Relaxed crystal structures

K4MgS3 (C2/m), relaxed in r2SCAN+rVV10:
{"group": "C2/m", "cell": {"a": 8.677, "b": 13.8, "c": 8.879, "beta": 106.54}, "sites": [["Mg", "4i", 0.8819, 0, 0.1289], ["S", "4i", 0.1805, 0, 0.1641], ["S", "8j", 0.7864, 0.1484, 0.2389], ["K", "8j", 0.1587, 0.1519, 0.3979], ["K", "8j", 0.4052, 0.1612, 0.1296]]}

K4MgS3 (C2221), relaxed in r2SCAN+rVV10:
{"group": "C222_1", "cell": {"a": 6.993, "b": 19.878, "c": 6.842}, "sites": [["Mg", "4b", 0, 0.0726, 0.25], ["S", "4a", 0.1871, 0, 0], ["S", "8c", 0.2257, 0.1543, 0.4409], ["K", "4b", 0, 0.2611, 0.25], ["K", "4b", 0, 0.4169, 0.25], ["K", "4b", 0, 0.5691, 0.25], ["K", "4b", 0, 0.7718, 0.25]]}

K4MgO3 (Cc), relaxed in r2SCAN+rVV10:
{"group": "Cc", "cell": {"a": 12.147, "b": 7.053, "c": 8.87, "beta": 118.19}, "sites": [["Mg", "4a", 0, 0.2533, 0], ["O", "4a", 0.0218, 0.5204, 0.0185], ["O", "4a", 0.1304, 0.0945, 1.0136], ["O", "4a", 0.8653, 0.1435, 1.0219], ["K", "4a", 0.2647, 0.4417, 0.1713], ["K", "4a", 0.0458, 0.8495, 0.1658], ["K", "4a", 0.8592, 0.4745, 0.1612], ["K", "4a", 0.1243, 0.75, 0.8804]]}

K4MgO3 (P21), relaxed in r2SCAN+rVV10:
{"group": "P2_1", "cell": {"a": 7.157, "b": 6.485, "c": 6.549, "beta": 114.73}, "sites": [["Mg", "2a", 0.1445, 0.175, 0.9685], ["O", "2a", 0.055, 0.4608, 1.0169], ["O", "2a", 0.4315, 0.1406, 0.224], ["O", "2a", 0.1372, 0.1348, 0.6649], ["K", "2a", 0.2803, 0.4072, 0.4751], ["K", "2a", 0.7714, 0.3833, 0.62], ["K", "2a", 0.4727, 0.524, 0.1115], ["K", "2a", 0.1254, 0.7293, 0.7531]]}

K4MgTe3 (P21), relaxed in r2SCAN+rVV10:
{"group": "P2_1", "cell": {"a": 9.186, "b": 8.746, "c": 8.55, "beta": 115.2}, "sites": [["Mg", "2a", 0.1618, 0.175, 0.976], ["Te", "2a", 0.0837, 0.4807, 0.0245], ["Te", "2a", 0.4688, 0.1388, 0.2546], ["Te", "2a", 0.1274, 0.1182, 0.6408], ["K", "2a", 0.2684, 0.3905, 0.4587], ["K", "2a", 0.7844, 0.3628, 0.6339], ["K", "2a", 0.4824, 0.5089, 0.1078], ["K", "2a", 0.1391, 0.7422, 0.7648]]}

K4MgO3 (P-1), relaxed in r2SCAN+rVV10:
{"group": "P-1", "cell": {"a": 7.181, "b": 7.663, "c": 7.633, "alpha": 119.38, "beta": 49.47, "gamma": 107.31}, "sites": [["Mg", "2i", 0.1239, 0.1563, 0.0672], ["O", "2i", 0.2339, 0.8773, 0.7876], ["O", "2i", 0.1727, 0.2023, 0.3164], ["O", "2i", 0.2485, 0.3697, 0.9419], ["K", "2i", 0.6656, 0.1874, -0.0215], ["K", "2i", 0.8099, 0.5204, 0.2989], ["K", "2i", 0.281, 0.5854, 0.3219], ["K", "2i", 0.7145, 0.9426, 0.4683]]}

Rb4MgO3 (P-1), relaxed in r2SCAN+rVV10:
{"group": "P-1", "cell": {"a": 7.457, "b": 8.2, "c": 8.067, "alpha": 120.08, "beta": 49.32, "gamma": 106.86}, "sites": [["Mg", "2i", 0.1177, 0.1511, 0.0653], ["O", "2i", 0.227, 0.8822, 0.7981], ["O", "2i", 0.168, 0.2017, 0.304], ["O", "2i", 0.2393, 0.3461, 0.9393], ["Rb", "2i", 0.6681, 0.1791, 0.9767], ["Rb", "2i", 0.8113, 0.5262, 0.3012], ["Rb", "2i", 0.2857, 0.5777, 0.3114], ["Rb", "2i", 0.7199, 0.9551, 0.4658]]}

Cs4MgO3 (P-1), relaxed in r2SCAN+rVV10:
{"group": "P-1", "cell": {"a": 8.295, "b": 11.49, "c": 9.012, "alpha": 138.02, "beta": 47.22, "gamma": 116.25}, "sites": [["Mg", "2i", 0.1106, 0.1445, 0.0698], ["O", "2i", 0.1786, 0.9051, 0.7058], ["O", "2i", 0.3239, 0.1813, 0.132], ["O", "2i", 0.0846, 0.3371, 1.1194], ["Cs", "2i", 0.7338, 0.1473, 1.0235], ["Cs", "2i", 1.0159, 0.6598, 0.3333], ["Cs", "2i", 0.3558, 0.5108, 0.2988], ["Cs", "2i", 0.6512, 0.9193, 0.4864]]}

Rb4MgO3 (P-1), relaxed in r2SCAN+rVV10:
{"group": "P-1", "cell": {"a": 7.692, "b": 10.407, "c": 8.074, "alpha": 134.55, "beta": 49.89, "gamma": 116.67}, "sites": [["Mg", "2i", 0.1379, 0.1538, 0.0534], ["O", "2i", 0.1787, 0.8947, 0.7109], ["O", "2i", 0.3487, 0.2054, 0.1564], ["O", "2i", 0.1627, 0.3288, 0.0097], ["Rb", "2i", 0.7495, 0.1536, 0.0261], ["Rb", "2i", 0.0065, 0.6584, 0.3324], ["Rb", "2i", 0.3954, 0.5394, 0.2912], ["Rb", "2i", 0.6418, 0.952, 0.5408]]}

Rb4MgO3 (P21/c), relaxed in r2SCAN+rVV10:
{"group": "P2_1/c", "cell": {"a": 6.894, "b": 12.74, "c": 7.945, "beta": 92.77}, "sites": [["Mg", "4e", 0.9977, 0.0536, 0.8489], ["O", "4e", 0.1182, 0.9152, 0.9257], ["O", "4e", 0.2025, 0.157, 0.7909], ["O", "4e", 0.7853, 0.0348, 0.6703], ["Rb", "4e", 0.2672, 0.1479, 0.1344], ["Rb", "4e", 0.624, 0.1848, 0.8484], ["Rb", "4e", 0.3673, -0.0153, 0.6673], ["Rb", "4e", 1.0181, 0.1573, 0.4689]]}

K4MgS3 (P-1), relaxed in r2SCAN+rVV10:
{"group": "P-1", "cell": {"a": 8.217, "b": 8.762, "c": 8.982, "alpha": 118.57, "beta": 50.36, "gamma": 100.73}, "sites": [["Mg", "2i", 0.1225, 0.1374, 0.0685], ["S", "2i", 0.2632, 0.8282, 0.7619], ["S", "2i", 0.1499, 0.1805, 0.3443], ["S", "2i", 0.2969, 0.344, 0.9243], ["K", "2i", 0.6344, 0.2093, 0.9743], ["K", "2i", 0.8041, 0.5528, 0.2985], ["K", "2i", 0.2621, 0.5591, 0.3453], ["K", "2i", 0.7105, 0.9849, 0.4836]]}

Cs4MgS3 (P-1), relaxed in r2SCAN+rVV10:
{"group": "P-1", "cell": {"a": 8.759, "b": 9.729, "c": 9.635, "alpha": 119.53, "beta": 50.57, "gamma": 102.87}, "sites": [["Mg", "2i", 0.1184, 0.1358, 0.0669], ["S", "2i", 0.2415, 0.8529, 0.7873], ["S", "2i", 0.155, 0.1844, 0.3259], ["S", "2i", 0.2775, 0.3271, 0.9296], ["Cs", "2i", 0.6456, 0.1991, 0.9635], ["Cs", "2i", 0.8027, 0.5367, 0.2937], ["Cs", "2i", 0.2674, 0.5674, 0.3424], ["Cs", "2i", 0.7235, 0.973, 0.4696]]}

Cs4MgS3 (P-1), relaxed in r2SCAN:
{"group": "P-1", "cell": {"a": 8.876, "b": 9.795, "c": 9.713, "alpha": 119.54, "beta": 51.08, "gamma": 103.16}, "sites": [["Mg", "2i", 0.1169, 0.1371, 0.0674], ["S", "2i", 0.2361, 0.8563, 0.7926], ["S", "2i", 0.1524, 0.1867, 0.3259], ["S", "2i", 0.2758, 0.328, 0.9302], ["Cs", "2i", 0.6372, 0.1934, 0.968], ["Cs", "2i", 0.813, 0.5319, 0.2867], ["Cs", "2i", 0.2693, 0.5688, 0.3396], ["Cs", "2i", 0.7261, 0.97, 0.4644]]}

Rb4MgO3 (P-1), relaxed in r2SCAN+rVV10:
{"group": "P-1", "cell": {"a": 6.886, "b": 6.934, "c": 8.141, "alpha": 90.01, "beta": 91.39, "gamma": 115.61}, "sites": [["Mg", "2i", 0.0504, 0.1057, 0.1532], ["O", "2i", 0.1943, 0.1736, 0.9312], ["O", "2i", 0.2347, 1.0625, 0.3321], ["O", "2i", 0.9299, 0.3053, 0.2279], ["Rb", "2i", 0.5565, 0.3826, 0.1653], ["Rb", "2i", 0.6071, 0.948, 0.3342], ["Rb", "2i", 0.1532, 0.7123, 0.1142], ["Rb", "2i", 0.0918, 0.3003, 0.5299]]}

Rb4MgO3 (P21/c), relaxed in r2SCAN+rVV10:
{"group": "P2_1/c", "cell": {"a": 6.416, "b": 14.801, "c": 7.467, "beta": 109.77}, "sites": [["Mg", "4e", 1.0022, 0.0735, 0.1144], ["O", "4e", 0.8683, 0.9496, 0.094], ["O", "4e", 0.2325, 0.0939, 0.373], ["O", "4e", 0.7817, 0.1763, 0.0386], ["Rb", "4e", 0.8525, 0.0777, 0.5463], ["Rb", "4e", 0.4924, 0.9548, 0.2035], ["Rb", "4e", 0.0486, 0.2621, 0.3516], ["Rb", "4e", 0.4967, 0.2119, 0.2243]]}

Cs4MgSe3 (P-1), relaxed in r2SCAN+rVV10:
{"group": "P-1", "cell": {"a": 9.069, "b": 10.036, "c": 9.962, "alpha": 119.36, "beta": 50.23, "gamma": 102.31}, "sites": [["Mg", "2i", 0.1179, 0.1344, 0.0691], ["Se", "2i", 0.2486, 0.8457, 0.7823], ["Se", "2i", 0.1516, 0.1818, 0.3334], ["Se", "2i", 0.2843, 0.3279, 0.9292], ["Cs", "2i", 0.6452, 0.2035, 0.9584], ["Cs", "2i", 0.8003, 0.5428, 0.2955], ["Cs", "2i", 0.2657, 0.5631, 0.3491], ["Cs", "2i", 0.7207, 0.9763, 0.4712]]}

Cs4MgS3 (P-1), relaxed in r2SCAN+rVV10:
{"group": "P-1", "cell": {"a": 7.555, "b": 8.357, "c": 10.233, "alpha": 93.74, "beta": 89.62, "gamma": 113.46}, "sites": [["Mg", "2i", 0.0508, 0.1089, 0.1503], ["S", "2i", 0.2304, 0.1597, 0.9389], ["S", "2i", 0.2297, 0.0558, 0.3321], ["S", "2i", 0.9666, 0.3544, 0.2341], ["Cs", "2i", 0.528, 0.421, 0.1866], ["Cs", "2i", 0.6363, 0.9797, 0.3464], ["Cs", "2i", 0.2096, 0.7452, 0.0846], ["Cs", "2i", 0.0885, 0.3134, 0.5468]]}

Cs4MgS3 (P21), relaxed in r2SCAN+rVV10:
{"group": "P2_1", "cell": {"a": 9.086, "b": 7.878, "c": 8.46, "beta": 114.63}, "sites": [["Mg", "2a", 0.1468, 0.175, 0.9712], ["S", "2a", 0.0596, 0.4629, 0.0292], ["S", "2a", 0.4261, 0.1306, 0.2076], ["S", "2a", 0.1221, 0.1494, 0.6692], ["Cs", "2a", 0.281, 0.4012, 0.4644], ["Cs", "2a", 0.7807, 0.374, 0.6287], ["Cs", "2a", 0.4785, 0.5526, 0.135], ["Cs", "2a", 0.14, 0.7226, 0.7577]]}
